Relaxed structures from a DFT study of HCl adsorbed on bare Cu(111)

They can include metastable forms and reference structures, such as a clean host or a free molecule. Learned potentials proposed many of the starting structures, and made any amorphous part.

A slab (ClCu64H), relaxed in r2SCAN+rVV10 with the first 32 atoms held:
66
Lattice="10.07 0 0 -5.035 8.7209 0 0 0 23" pbc="T T F"
Cu 0 1.454 5
Cu 2.518 1.454 5
Cu 5.035 1.454 5
Cu 7.553 1.454 5
Cu -1.259 3.634 5
Cu 1.259 3.634 5
Cu 3.776 3.634 5
Cu 6.294 3.634 5
Cu -2.518 5.814 5
Cu 0 5.814 5
Cu 2.518 5.814 5
Cu 5.035 5.814 5
Cu -3.776 7.994 5
Cu -1.259 7.994 5
Cu 1.259 7.994 5
Cu 3.776 7.994 5
Cu 1.259 0.727 7.056
Cu 3.776 0.727 7.056
Cu 6.294 0.727 7.056
Cu 8.811 0.727 7.056
Cu 0 2.907 7.056
Cu 2.518 2.907 7.056
Cu 5.035 2.907 7.056
Cu 7.553 2.907 7.056
Cu -1.259 5.087 7.056
Cu 1.259 5.087 7.056
Cu 3.776 5.087 7.056
Cu 6.294 5.087 7.056
Cu -2.518 7.267 7.056
Cu 0 7.267 7.056
Cu 2.518 7.267 7.056
Cu 5.035 7.267 7.056
Cu 2.485 0.018 9.106
Cu 4.993 0.018 9.106
Cu 7.516 0.022 9.095
Cu 10.033 0.022 9.095
Cu 1.219 2.203 9.091
Cu 3.739 2.203 9.091
Cu 6.26 2.203 9.093
Cu 8.774 2.202 9.097
Cu -0.037 4.38 9.095
Cu 2.481 4.381 9.098
Cu 4.998 4.382 9.099
Cu 7.515 4.38 9.096
Cu -1.296 6.567 9.108
Cu 1.222 6.561 9.097
Cu 3.74 6.562 9.097
Cu 6.256 6.562 9.097
Cu -0.046 1.481 11.125
Cu 2.469 1.494 11.111
Cu 4.991 1.492 11.111
Cu 7.506 1.481 11.126
Cu -1.305 3.659 11.128
Cu 1.212 3.66 11.131
Cu 3.729 3.659 11.135
Cu 6.247 3.66 11.132
Cu -2.569 5.834 11.121
Cu -0.041 5.833 11.121
Cu 2.473 5.839 11.128
Cu 4.986 5.84 11.129
Cu -3.832 8.02 11.122
Cu 1.221 8.02 11.122
Cu 3.73 8.021 11.129
Cu -1.305 8.018 11.167
H 3.732 0.851 13.547
Cl -1.325 8.368 14.019

A slab (ClCu64H), relaxed in r2SCAN+rVV10 with the first 32 atoms held:
66
Lattice="10.07 0 0 -5.035 8.7209 0 0 0 23" pbc="T T F"
Cu 0 1.454 5
Cu 2.518 1.454 5
Cu 5.035 1.454 5
Cu 7.553 1.454 5
Cu -1.259 3.634 5
Cu 1.259 3.634 5
Cu 3.776 3.634 5
Cu 6.294 3.634 5
Cu -2.518 5.814 5
Cu 0 5.814 5
Cu 2.518 5.814 5
Cu 5.035 5.814 5
Cu -3.776 7.994 5
Cu -1.259 7.994 5
Cu 1.259 7.994 5
Cu 3.776 7.994 5
Cu 1.259 0.727 7.056
Cu 3.776 0.727 7.056
Cu 6.294 0.727 7.056
Cu 8.811 0.727 7.056
Cu 0 2.907 7.056
Cu 2.518 2.907 7.056
Cu 5.035 2.907 7.056
Cu 7.553 2.907 7.056
Cu -1.259 5.087 7.056
Cu 1.259 5.087 7.056
Cu 3.776 5.087 7.056
Cu 6.294 5.087 7.056
Cu -2.518 7.267 7.056
Cu 0 7.267 7.056
Cu 2.518 7.267 7.056
Cu 5.035 7.267 7.056
Cu 2.48 0.021 9.096
Cu 4.998 0.021 9.097
Cu 7.517 0.022 9.096
Cu 10.033 0.021 9.097
Cu 1.222 2.201 9.096
Cu 3.739 2.201 9.097
Cu 6.257 2.202 9.099
Cu 8.774 2.199 9.094
Cu -0.037 4.385 9.102
Cu 2.481 4.382 9.098
Cu 4.999 4.381 9.098
Cu 7.514 4.381 9.091
Cu -1.293 6.561 9.102
Cu 1.219 6.561 9.105
Cu 3.741 6.562 9.096
Cu 6.255 6.563 9.093
Cu -0.047 1.481 11.126
Cu 2.471 1.48 11.128
Cu 4.989 1.482 11.128
Cu 7.506 1.481 11.131
Cu -1.313 3.656 11.116
Cu 1.216 3.655 11.124
Cu 3.732 3.66 11.127
Cu 6.248 3.662 11.134
Cu -2.573 5.836 11.116
Cu -0.042 5.843 11.15
Cu 2.478 5.84 11.123
Cu 4.989 5.841 11.13
Cu -3.823 8.02 11.125
Cu -1.308 8.028 11.123
Cu 1.215 8.028 11.122
Cu 3.731 8.021 11.127
H -1.274 5.135 13.273
Cl -0.422 5.657 14.112

A slab (ClCu64H), relaxed in r2SCAN+rVV10 with the first 32 atoms held:
66
Lattice="10.07 0 0 -5.035 8.7209 0 0 0 23" pbc="T T F"
Cu 0 1.454 5
Cu 2.518 1.454 5
Cu 5.035 1.454 5
Cu 7.553 1.454 5
Cu -1.259 3.634 5
Cu 1.259 3.634 5
Cu 3.776 3.634 5
Cu 6.294 3.634 5
Cu -2.518 5.814 5
Cu 0 5.814 5
Cu 2.518 5.814 5
Cu 5.035 5.814 5
Cu -3.776 7.994 5
Cu -1.259 7.994 5
Cu 1.259 7.994 5
Cu 3.776 7.994 5
Cu 1.259 0.727 7.056
Cu 3.776 0.727 7.056
Cu 6.294 0.727 7.056
Cu 8.811 0.727 7.056
Cu 0 2.907 7.056
Cu 2.518 2.907 7.056
Cu 5.035 2.907 7.056
Cu 7.553 2.907 7.056
Cu -1.259 5.087 7.056
Cu 1.259 5.087 7.056
Cu 3.776 5.087 7.056
Cu 6.294 5.087 7.056
Cu -2.518 7.267 7.056
Cu 0 7.267 7.056
Cu 2.518 7.267 7.056
Cu 5.035 7.267 7.056
Cu 2.478 0.022 9.092
Cu 4.998 0.023 9.09
Cu 7.519 0.023 9.092
Cu 10.034 0.021 9.096
Cu 1.222 2.2 9.095
Cu 3.74 2.201 9.098
Cu 6.257 2.201 9.099
Cu 8.774 2.2 9.096
Cu -0.037 4.387 9.108
Cu 2.482 4.381 9.097
Cu 4.999 4.382 9.097
Cu 7.516 4.381 9.097
Cu -1.291 6.559 9.106
Cu 1.218 6.559 9.105
Cu 3.74 6.562 9.096
Cu 6.257 6.563 9.095
Cu -0.046 1.479 11.128
Cu 2.471 1.479 11.131
Cu 4.989 1.479 11.135
Cu 7.507 1.48 11.132
Cu -1.31 3.654 11.121
Cu 1.218 3.652 11.121
Cu 3.733 3.658 11.128
Cu 6.246 3.659 11.129
Cu -2.572 5.839 11.122
Cu 2.481 5.84 11.121
Cu 4.989 5.841 11.129
Cu -3.822 8.021 11.125
Cu -1.307 8.033 11.113
Cu 1.215 8.033 11.11
Cu 3.731 8.021 11.126
Cu -0.046 5.837 11.167
H 0.026 7.38 13.526
Cl -0.004 6.184 14.02

A slab (ClCu64H), relaxed in r2SCAN+rVV10 with the first 32 atoms held:
66
Lattice="10.07 0 0 -5.035 8.7209 0 0 0 23" pbc="T T F"
Cu 0 1.454 5
Cu 2.518 1.454 5
Cu 5.035 1.454 5
Cu 7.553 1.454 5
Cu -1.259 3.634 5
Cu 1.259 3.634 5
Cu 3.776 3.634 5
Cu 6.294 3.634 5
Cu -2.518 5.814 5
Cu 0 5.814 5
Cu 2.518 5.814 5
Cu 5.035 5.814 5
Cu -3.776 7.994 5
Cu -1.259 7.994 5
Cu 1.259 7.994 5
Cu 3.776 7.994 5
Cu 1.259 0.727 7.056
Cu 3.776 0.727 7.056
Cu 6.294 0.727 7.056
Cu 8.811 0.727 7.056
Cu 0 2.907 7.056
Cu 2.518 2.907 7.056
Cu 5.035 2.907 7.056
Cu 7.553 2.907 7.056
Cu -1.259 5.087 7.056
Cu 1.259 5.087 7.056
Cu 3.776 5.087 7.056
Cu 6.294 5.087 7.056
Cu -2.518 7.267 7.056
Cu 0 7.267 7.056
Cu 2.518 7.267 7.056
Cu 5.035 7.267 7.056
Cu 2.48 0.018 9.091
Cu 4.998 0.021 9.098
Cu 7.516 0.021 9.099
Cu 10.034 0.018 9.092
Cu 1.222 2.208 9.102
Cu 3.74 2.202 9.095
Cu 6.257 2.202 9.097
Cu 8.774 2.202 9.095
Cu -0.033 4.38 9.108
Cu 2.477 4.379 9.107
Cu 4.999 4.383 9.095
Cu 7.515 4.383 9.096
Cu -1.297 6.562 9.095
Cu 1.222 6.563 9.096
Cu 3.741 6.562 9.096
Cu 6.257 6.562 9.098
Cu -0.05 1.47 11.112
Cu 2.475 1.47 11.113
Cu 4.99 1.479 11.128
Cu 7.505 1.48 11.129
Cu -1.314 3.659 11.122
Cu 3.738 3.659 11.122
Cu 6.247 3.661 11.129
Cu -2.565 5.842 11.126
Cu -0.049 5.85 11.122
Cu 2.474 5.848 11.121
Cu 4.99 5.841 11.127
Cu -3.822 8.023 11.132
Cu -1.306 8.021 11.13
Cu 1.212 8.023 11.129
Cu 3.731 8.021 11.131
Cu 1.213 3.663 11.164
H 1.189 2.127 13.512
Cl 1.202 3.309 14.038

A slab (ClCu64H), relaxed in rev-vdW-DF2 with the first 32 atoms held:
66
Lattice="10.204 0 0 -5.102 8.8369 0 0 0 23.3059" pbc="T T F"
Cu 0 1.473 5.066
Cu 2.551 1.473 5.066
Cu 5.102 1.473 5.066
Cu 7.653 1.473 5.066
Cu -1.276 3.682 5.066
Cu 1.276 3.682 5.066
Cu 3.826 3.682 5.066
Cu 6.378 3.682 5.066
Cu -2.551 5.891 5.066
Cu 0 5.891 5.066
Cu 2.551 5.891 5.066
Cu 5.102 5.891 5.066
Cu -3.826 8.1 5.066
Cu -1.276 8.1 5.066
Cu 1.276 8.1 5.066
Cu 3.826 8.1 5.066
Cu 1.276 0.737 7.15
Cu 3.826 0.737 7.15
Cu 6.378 0.737 7.15
Cu 8.928 0.737 7.15
Cu 0 2.946 7.15
Cu 2.551 2.946 7.15
Cu 5.102 2.946 7.15
Cu 7.653 2.946 7.15
Cu -1.276 5.155 7.15
Cu 1.276 5.155 7.15
Cu 3.826 5.155 7.15
Cu 6.378 5.155 7.15
Cu -2.551 7.364 7.15
Cu 0 7.364 7.15
Cu 2.552 7.364 7.15
Cu 5.102 7.364 7.15
Cu 2.517 0.019 9.213
Cu 5.069 0.019 9.213
Cu 7.62 0.02 9.217
Cu 10.171 0.019 9.217
Cu 1.242 2.229 9.216
Cu 3.793 2.23 9.213
Cu 6.345 2.229 9.216
Cu 8.895 2.229 9.216
Cu -0.034 4.438 9.216
Cu 2.518 4.438 9.217
Cu 5.069 4.438 9.217
Cu 7.62 4.438 9.216
Cu -1.309 6.646 9.216
Cu 1.242 6.647 9.217
Cu 3.793 6.647 9.217
Cu 6.344 6.647 9.217
Cu -0.04 1.497 11.276
Cu 2.511 1.496 11.271
Cu 5.061 1.496 11.271
Cu 7.613 1.497 11.276
Cu -1.316 3.706 11.276
Cu 1.235 3.706 11.276
Cu 3.786 3.706 11.276
Cu 6.337 3.706 11.276
Cu -2.591 5.915 11.276
Cu -0.041 5.915 11.276
Cu 2.511 5.915 11.276
Cu 5.062 5.915 11.277
Cu -3.867 8.124 11.277
Cu -1.316 8.125 11.272
Cu 1.235 8.124 11.276
Cu 3.786 8.124 11.276
H 3.785 0.796 13.355
Cl 3.81 0.823 14.674

A slab (ClCu64H), relaxed in vdW-DF2 with the first 32 atoms held:
66
Lattice="10.6168 0 0 -5.3084 9.1944 0 0 0 24.2489" pbc="T T F"
Cu 0 1.533 5.271
Cu 2.655 1.533 5.271
Cu 5.308 1.533 5.271
Cu 7.963 1.533 5.271
Cu -1.327 3.831 5.271
Cu 1.327 3.831 5.271
Cu 3.981 3.831 5.271
Cu 6.636 3.831 5.271
Cu -2.655 6.13 5.271
Cu 0 6.13 5.271
Cu 2.655 6.13 5.271
Cu 5.308 6.13 5.271
Cu -3.981 8.428 5.271
Cu -1.327 8.428 5.271
Cu 1.327 8.428 5.271
Cu 3.981 8.428 5.271
Cu 1.327 0.766 7.439
Cu 3.981 0.766 7.439
Cu 6.636 0.766 7.439
Cu 9.289 0.766 7.439
Cu 0 3.065 7.439
Cu 2.655 3.065 7.439
Cu 5.308 3.065 7.439
Cu 7.963 3.065 7.439
Cu -1.327 5.363 7.439
Cu 1.327 5.363 7.439
Cu 3.981 5.363 7.439
Cu 6.636 5.363 7.439
Cu -2.655 7.662 7.439
Cu 0 7.662 7.439
Cu 2.655 7.662 7.439
Cu 5.308 7.662 7.439
Cu 2.631 0.012 9.584
Cu 5.287 0.012 9.585
Cu 7.94 0.013 9.589
Cu 10.594 0.013 9.589
Cu 1.304 2.312 9.587
Cu 3.959 2.313 9.584
Cu 6.614 2.312 9.588
Cu 9.267 2.312 9.589
Cu -0.023 4.61 9.589
Cu 2.632 4.61 9.589
Cu 5.286 4.611 9.589
Cu 7.94 4.61 9.588
Cu -1.35 6.908 9.588
Cu 1.304 6.909 9.589
Cu 3.959 6.909 9.589
Cu 6.613 6.909 9.589
Cu -0.022 1.546 11.742
Cu 2.633 1.545 11.735
Cu 5.285 1.545 11.736
Cu 7.94 1.546 11.742
Cu -1.35 3.844 11.742
Cu 1.305 3.844 11.742
Cu 3.959 3.844 11.742
Cu 6.613 3.844 11.742
Cu -2.677 6.143 11.742
Cu -0.023 6.143 11.742
Cu 2.632 6.143 11.742
Cu 5.286 6.142 11.742
Cu -4.004 8.441 11.742
Cu -1.35 8.442 11.737
Cu 1.305 8.441 11.741
Cu 3.959 8.441 11.742
H 3.864 0.937 14.141
Cl 3.88 0.914 15.441
